Relaxed point defects in NiHfB2O6 (P2/c)

Each is one defect in a periodic cell, named by the atoms that it adds and removes. Nearby atoms may have rearranged, and its site needn't be the most stable one. Unless it was free, the lattice is the bulk crystal's, which may come from another functional.

One O vacancy (B24Hf12Ni12O71), relaxed in r2SCAN+U:
119
Lattice="2.8115 0 -10.0435 -2.7003 -9.4672 -4.9929 -13.6126 -9.4672 -9.9282" pbc="T T T"
Hf -12.131 -16.558 -22.452
O -13.51 -17.564 -21.187
O -9.423 -15.168 -21.236
O -12.342 -14.888 -21.236
Ni -10.798 -14.187 -19.967
O -6.871 -13.517 -18.781
B -12.174 -16.608 -18.701
O -13.371 -15.89 -18.717
O -10.977 -15.89 -18.69
B -8.065 -14.173 -18.737
O -9.249 -13.496 -18.702
O -12.173 -13.199 -18.707
B -12.176 -11.84 -18.71
O -10.982 -11.118 -18.689
O -8.077 -10.833 -18.74
O -9.271 -8.767 -18.69
Hf -9.459 -11.826 -17.478
O -9.641 -14.89 -16.253
O -7.919 -12.493 -16.27
O -13.738 -17.224 -16.167
O -12.015 -14.89 -16.174
B -10.828 -14.22 -16.212
O -10.829 -12.826 -16.212
O -5.519 -12.497 -16.22
B -6.718 -11.782 -16.244
O -6.717 -10.426 -16.242
O -9.633 -10.166 -16.238
O -3.808 -10.165 -16.246
O -12.009 -10.148 -16.183
B -10.815 -9.488 -16.202
O -7.917 -7.777 -16.242
O -5.526 -7.776 -16.242
B -6.721 -7.058 -16.242
Hf -12.208 -16.565 -14.952
Ni -8.1 -14.192 -14.985
Hf -12.21 -11.821 -14.957
Hf -3.988 -11.824 -15.004
Ni -8.092 -9.469 -14.972
Ni 0.069 -9.389 -15.021
Hf -4.012 -7.092 -15.025
O -4.17 -8.767 -13.793
B -1.268 -7.327 -13.772
O -2.436 -6.578 -13.82
O -13.585 -15.564 -13.688
B -13.592 -14.169 -13.689
O -12.409 -13.493 -13.729
O -9.479 -13.239 -13.719
B -9.478 -11.882 -13.718
O -10.675 -11.167 -13.738
O -8.279 -11.169 -13.696
O -5.365 -10.831 -13.741
B -5.356 -9.437 -13.742
O -6.543 -8.765 -13.706
O -9.472 -8.497 -13.705
O -0.097 -6.581 -13.726
O -5.372 -6.1 -13.745
Ni -10.86 -14.195 -12.46
Hf -6.743 -11.829 -12.48
Ni -10.858 -9.464 -12.451
Ni -2.595 -9.385 -12.531
Hf -6.75 -7.099 -12.481
Ni -2.635 -4.747 -12.508
O -6.941 -10.157 -11.26
O -5.217 -7.757 -11.268
O -4.02 -5.686 -11.262
B 0.083 -4.749 -11.274
O 0.086 -3.357 -11.276
O -8.127 -12.825 -11.22
O -13.431 -12.493 -11.201
O -11.037 -12.497 -11.177
B -12.233 -11.772 -11.193
O -12.233 -10.42 -11.204
O -4.024 -10.418 -11.234
O -9.313 -10.159 -11.177
B -8.127 -9.488 -11.218
O -8.129 -8.094 -11.219
O -2.822 -7.754 -11.209
B -4.021 -7.043 -11.246
O -1.101 -5.422 -11.238
Hf -9.514 -11.831 -9.959
Ni -5.398 -9.469 -9.988
Hf -1.282 -7.096 -10.009
B -2.673 -9.436 -8.753
O -1.485 -8.768 -8.793
O -2.668 -6.095 -8.752
B -2.668 -4.702 -8.752
O -1.481 -4.029 -8.788
O 0.243 -1.653 -8.806
B -6.777 -11.906 -8.722
O -7.974 -11.19 -8.744
O -5.582 -11.189 -8.699
B -10.897 -9.439 -8.696
O -9.709 -8.768 -8.735
O -3.86 -8.769 -8.711
O -6.782 -8.507 -8.734
B -6.781 -7.15 -8.731
O -7.978 -6.434 -8.743
O -5.583 -6.434 -8.717
O -3.856 -4.033 -8.716
Ni -8.159 -9.474 -7.47
Hf -4.056 -7.093 -7.496
Ni 0.06 -4.715 -7.514
O -4.244 -10.149 -6.261
O -2.519 -7.754 -6.294
B -1.321 -7.041 -6.259
O -4.24 -5.422 -6.266
O -2.52 -3.028 -6.27
B -1.324 -2.303 -6.251
B -5.437 -9.488 -6.24
O -5.441 -8.096 -6.246
O -1.322 -5.685 -6.242
O -6.612 -5.422 -6.195
B -5.425 -4.75 -6.23
O -0.125 -3.021 -6.241
Ni -2.707 -4.745 -4.993
O 0.028 -1.364 -3.76
O -1.173 -4.045 -3.712
O -4.077 -3.799 -3.729
Hf -1.341 -2.356 -2.49
